Relaxed structures: I4/mmm TiAl3(112) on P21/c HfO2(10-1)

4 cells of TiAl3(112) on 3 of HfO2(10-1), with [1-10] along [010]; the film is strained by −0.6% and −4.2% in the plane and +0.3% along its normal. The learned potential PET-MAD placed the film on the substrate, for up to three pairs of terminations. DFT then relaxed up to 6 Å on each side of the interface, with the rest of the substrate held and the rest of the film rigid, and the same atoms of each slab alone.

The interface (72 Al, 60 Hf, 120 O and 24 Ti atoms), relaxed in r2SCAN+rVV10:
276
Lattice="5.1704 0 0 0 20.1034 0 0 0 46.08" pbc="T T F"
O 4.761 5.865 6.589
O 4.761 12.566 6.589
O 4.761 19.267 6.589
Hf 4.998 0.942 7.525
O 3.947 2.889 7.496
Hf 4.998 7.643 7.525
O 3.947 9.59 7.496
Hf 4.998 14.344 7.525
O 3.947 16.291 7.496
O 1.231 2.549 7.709
O 1.231 9.25 7.709
O 1.231 15.951 7.709
Hf 0.091 4.399 7.904
Hf 0.091 11.1 7.904
Hf 0.091 17.801 7.904
O 0.968 6.368 8.548
O 0.968 13.069 8.548
O 0.968 19.77 8.548
O 3.497 0.722 8.755
O 3.497 7.423 8.755
O 3.497 14.124 8.755
Hf 2.743 2.687 9.195
Hf 2.743 9.388 9.195
Hf 2.743 16.089 9.195
O 3.851 4.677 9.399
O 3.851 11.378 9.399
O 3.851 18.079 9.399
O 1.332 4.205 9.736
O 1.332 10.906 9.736
O 1.332 17.608 9.736
Hf 2.378 6.146 9.949
Hf 2.378 12.847 9.949
Hf 2.378 19.548 9.949
O 1.713 1.393 10.476
O 1.713 8.094 10.476
O 1.713 14.795 10.476
O 4.292 2.514 10.669
O 4.292 9.215 10.669
O 4.292 15.916 10.669
Hf 4.954 4.398 11.313
Hf 4.954 11.099 11.313
Hf 4.954 17.8 11.313
O 3.93 6.389 11.465
O 3.93 13.091 11.465
O 3.93 19.792 11.465
O 1.254 5.922 11.734
O 1.254 12.623 11.734
O 1.254 19.324 11.734
Hf 0.209 1.22 11.841
Hf 0.209 7.921 11.841
Hf 0.209 14.622 11.841
O 0.848 3.136 12.505
O 0.848 9.838 12.505
O 0.848 16.539 12.505
O 3.433 4.235 12.668
O 3.433 10.936 12.668
O 3.433 17.637 12.668
Hf 2.799 6.173 13.302
Hf 2.799 12.874 13.302
Hf 2.799 19.575 13.302
O 3.837 1.446 13.442
O 3.837 8.147 13.442
O 3.837 14.848 13.442
O 1.334 0.967 13.705
O 1.334 7.668 13.705
O 1.334 14.369 13.705
Hf 2.371 2.941 13.845
Hf 2.371 9.642 13.845
Hf 2.371 16.343 13.845
O 1.737 4.879 14.48
O 1.737 11.58 14.48
O 1.737 18.281 14.48
O 4.323 5.977 14.642
O 4.323 12.678 14.642
O 4.323 19.38 14.642
Hf 4.956 1.214 15.277
Hf 4.956 7.915 15.277
Hf 4.956 14.616 15.277
O 3.919 3.188 15.417
O 3.919 9.889 15.417
O 3.919 16.59 15.417
O 1.252 2.709 15.679
O 1.252 9.41 15.679
O 1.252 16.111 15.679
Hf 0.214 4.683 15.82
Hf 0.214 11.384 15.82
Hf 0.214 18.086 15.82
O 0.848 6.621 16.454
O 0.848 13.322 16.454
O 0.848 20.023 16.454
O 3.433 1.018 16.617
O 3.433 7.72 16.617
O 3.433 14.421 16.617
Hf 2.799 2.956 17.251
Hf 2.799 9.657 17.251
Hf 2.799 16.358 17.251
O 3.837 4.93 17.391
O 3.837 11.631 17.391
O 3.837 18.332 17.391
O 1.334 4.452 17.654
O 1.334 11.153 17.654
O 1.334 17.854 17.654
Hf 2.371 6.426 17.794
Hf 2.371 13.127 17.794
Hf 2.371 19.828 17.794
O 1.737 1.662 18.428
O 1.737 8.363 18.428
O 1.737 15.064 18.428
O 4.323 2.761 18.591
O 4.323 9.462 18.591
O 4.323 16.163 18.591
Hf 4.956 4.698 19.226
Hf 4.956 11.399 19.226
Hf 4.956 18.101 19.226
O 3.919 6.673 19.366
O 3.919 13.374 19.366
O 3.919 20.075 19.366
O 1.252 6.194 19.628
O 1.252 12.895 19.628
O 1.252 19.596 19.628
Hf 0.214 1.467 19.768
Hf 0.214 8.168 19.768
Hf 0.214 14.869 19.768
O 0.848 3.404 20.403
O 0.848 10.105 20.403
O 0.848 16.807 20.403
O 3.433 4.503 20.566
O 3.433 11.204 20.566
O 3.433 17.905 20.566
Hf 2.796 6.433 21.216
Hf 2.794 13.135 21.202
Hf 2.781 19.841 21.223
O 3.838 8.383 21.336
O 3.835 15.118 21.321
O 3.835 1.74 21.385
O 1.32 1.253 21.64
O 1.328 7.926 21.6
O 1.34 14.647 21.589
Hf 2.375 9.922 21.731
Hf 2.373 16.613 21.731
Hf 2.356 3.224 21.771
O 1.726 11.825 22.337
O 1.681 5.124 22.356
O 1.695 18.552 22.369
O 4.301 12.969 22.547
O 4.259 19.692 22.617
O 4.205 6.267 22.702
Hf 4.948 1.492 23.243
Hf 4.965 8.214 23.166
Hf 4.962 14.869 23.155
O 3.951 10.124 23.256
O 3.929 16.803 23.274
O 3.921 3.482 23.412
O 1.302 9.666 23.594
O 1.276 16.372 23.581
O 1.288 2.962 23.717
Hf 0.244 4.986 23.82
Hf 0.213 11.649 23.753
Hf 0.154 18.331 23.755
O 0.954 13.574 24.214
O 0.944 6.934 24.262
O 0.867 0.185 24.368
O 3.619 14.732 24.696
O 3.564 1.362 24.779
O 3.681 8.124 24.774
Hf 2.801 10.044 25.126
O 3.804 11.897 25.092
Hf 2.726 16.593 25.126
O 3.698 18.486 25.123
Hf 2.82 3.308 25.249
O 1.514 4.826 25.517
O 4.023 5.17 25.457
O 1.336 11.42 25.519
Hf 2.42 6.762 25.584
Hf 2.381 13.298 25.582
O 1.171 18.015 25.585
Hf 2.42 19.948 25.598
O 1.624 15.23 26.164
O 1.679 8.738 26.366
O 1.934 1.882 26.762
Al 4.453 5.24 27.349
Al 0.841 18.052 27.462
Al 0.7 7.789 27.775
Al 0.621 2.829 27.975
Al 4.381 10.175 27.994
Ti 1.841 10.274 27.99
Ti 1.909 15.325 28.02
Al 4.522 0.021 28.079
Ti 1.848 5.317 28.098
Al 4.475 15.102 28.074
Al 3.291 17.733 28.095
Al 3.205 2.887 28.162
Al 0.606 12.746 28.205
Ti 1.95 0.397 28.286
Al 3.256 7.639 28.278
Al 3.159 12.722 28.284
Ti 4.536 1.633 30.243
Al 0.629 9.146 30.272
Ti 4.584 16.712 30.309
Al 1.945 1.714 30.438
Al 0.642 4.168 30.361
Al 3.234 4.211 30.417
Ti 4.534 6.627 30.377
Al 1.936 6.665 30.393
Al 3.225 9.185 30.394
Al 1.912 11.638 30.423
Ti 4.508 11.682 30.373
Al 0.666 14.2 30.415
Al 3.242 14.208 30.434
Al 1.995 16.722 30.369
Al 0.687 19.214 30.383
Al 3.259 19.221 30.399
Al 0.658 0.549 32.673
Al 3.241 0.548 32.673
Ti 1.947 3.062 32.671
Al 4.529 3.06 32.67
Al 0.658 5.575 32.673
Al 3.241 5.574 32.673
Ti 1.947 8.088 32.671
Al 4.529 8.086 32.67
Al 0.658 10.601 32.673
Al 3.241 10.6 32.673
Ti 1.947 13.113 32.671
Al 4.529 13.112 32.67
Al 0.658 15.627 32.673
Al 3.241 15.625 32.673
Ti 1.947 18.139 32.671
Al 4.529 18.138 32.67
Al 0.655 1.98 34.962
Al 3.243 1.981 34.962
Al 1.944 4.492 34.959
Ti 4.532 4.494 34.96
Al 0.655 7.006 34.962
Al 3.243 7.007 34.962
Al 1.944 9.518 34.959
Ti 4.532 9.52 34.96
Al 0.655 12.032 34.962
Al 3.243 12.033 34.962
Al 1.944 14.544 34.959
Ti 4.532 14.546 34.96
Al 0.655 17.057 34.962
Al 3.243 17.059 34.962
Al 1.944 19.57 34.959
Ti 4.532 19.571 34.96
Al 4.533 0.864 37.217
Al 4.533 5.89 37.217
Al 4.533 10.916 37.217
Al 4.533 15.942 37.217
Ti 1.949 0.905 37.277
Al 0.655 3.41 37.254
Al 3.24 3.409 37.251
Ti 1.949 5.931 37.277
Al 0.655 8.435 37.254
Al 3.24 8.435 37.251
Ti 1.949 10.957 37.277
Al 0.655 13.461 37.254
Al 3.24 13.461 37.251
Ti 1.949 15.982 37.277
Al 0.655 18.487 37.254
Al 3.24 18.487 37.251
Ti 4.533 2.288 39.469
Ti 4.533 7.314 39.469
Ti 4.533 12.34 39.469
Ti 4.533 17.366 39.469
Al 1.949 2.466 39.586
Al 0.628 4.864 39.554
Al 3.266 4.86 39.552
Al 1.949 7.492 39.586
Al 0.628 9.89 39.554
Al 3.266 9.886 39.552
Al 1.949 12.518 39.586
Al 0.628 14.916 39.554
Al 3.266 14.912 39.552
Al 1.949 17.544 39.586
Al 0.628 19.942 39.554
Al 3.266 19.938 39.552

The strained slab of I4/mmm TiAl3(112) alone (72 Al and 24 Ti atoms), relaxed in r2SCAN+rVV10:
96
Lattice="5.1704 0 0 0 20.1034 0 0 0 25.6" pbc="T T F"
Al 4.32 0.28 6.922
Al 4.32 5.306 6.922
Al 4.32 10.332 6.922
Al 4.32 15.358 6.922
Al 0.472 2.886 7.047
Al 2.998 2.885 7.047
Al 0.472 7.912 7.047
Al 2.998 7.911 7.047
Al 0.472 12.937 7.047
Al 2.998 12.937 7.047
Al 0.472 17.963 7.048
Al 2.998 17.963 7.046
Ti 1.735 0.414 7.156
Ti 1.735 5.439 7.156
Ti 1.735 10.465 7.156
Ti 1.735 15.491 7.156
Ti 4.32 1.792 9.314
Ti 4.32 6.818 9.314
Ti 4.32 11.844 9.314
Ti 4.32 16.869 9.314
Al 1.735 1.826 9.388
Al 0.442 4.318 9.351
Al 3.027 4.318 9.35
Al 1.735 6.852 9.388
Al 0.442 9.344 9.351
Al 3.027 9.344 9.35
Al 1.735 11.878 9.388
Al 0.442 14.37 9.351
Al 3.027 14.37 9.35
Al 1.735 16.904 9.388
Al 0.442 19.396 9.351
Al 3.027 19.396 9.35
Al 0.446 0.706 11.657
Al 3.028 0.705 11.657
Ti 1.734 3.219 11.655
Al 4.317 3.217 11.654
Al 0.446 5.732 11.657
Al 3.028 5.73 11.657
Ti 1.734 8.244 11.655
Al 4.317 8.243 11.654
Al 0.446 10.758 11.657
Al 3.028 10.756 11.657
Ti 1.734 13.27 11.655
Al 4.317 13.269 11.654
Al 0.446 15.784 11.657
Al 3.028 15.782 11.657
Ti 1.734 18.296 11.655
Al 4.317 18.294 11.654
Al 0.443 2.137 13.946
Al 3.031 2.138 13.946
Al 1.732 4.649 13.943
Ti 4.32 4.651 13.944
Al 0.443 7.162 13.946
Al 3.031 7.164 13.946
Al 1.732 9.675 13.943
Ti 4.32 9.676 13.944
Al 0.443 12.188 13.946
Al 3.031 12.19 13.946
Al 1.732 14.701 13.943
Ti 4.32 14.702 13.944
Al 0.443 17.214 13.946
Al 3.031 17.216 13.946
Al 1.732 19.727 13.943
Ti 4.32 19.728 13.944
Al 4.321 1.021 16.201
Al 0.443 3.566 16.237
Al 3.028 3.566 16.235
Al 4.321 6.047 16.201
Al 0.443 8.592 16.237
Al 3.028 8.592 16.235
Al 4.321 11.073 16.201
Al 0.443 13.618 16.237
Al 3.028 13.617 16.235
Al 4.321 16.099 16.201
Al 0.443 18.644 16.237
Al 3.028 18.643 16.235
Ti 1.737 1.062 16.261
Ti 1.737 6.087 16.261
Ti 1.737 11.113 16.261
Ti 1.737 16.139 16.261
Ti 4.321 2.445 18.453
Al 0.416 5.021 18.538
Al 3.054 5.017 18.535
Ti 4.321 7.471 18.453
Al 0.416 10.047 18.538
Al 3.054 10.043 18.535
Ti 4.321 12.496 18.453
Al 0.416 15.072 18.538
Al 3.054 15.069 18.535
Ti 4.321 17.522 18.453
Al 0.416 20.098 18.538
Al 3.054 20.095 18.535
Al 1.737 2.623 18.57
Al 1.737 7.649 18.57
Al 1.737 12.675 18.57
Al 1.737 17.701 18.57
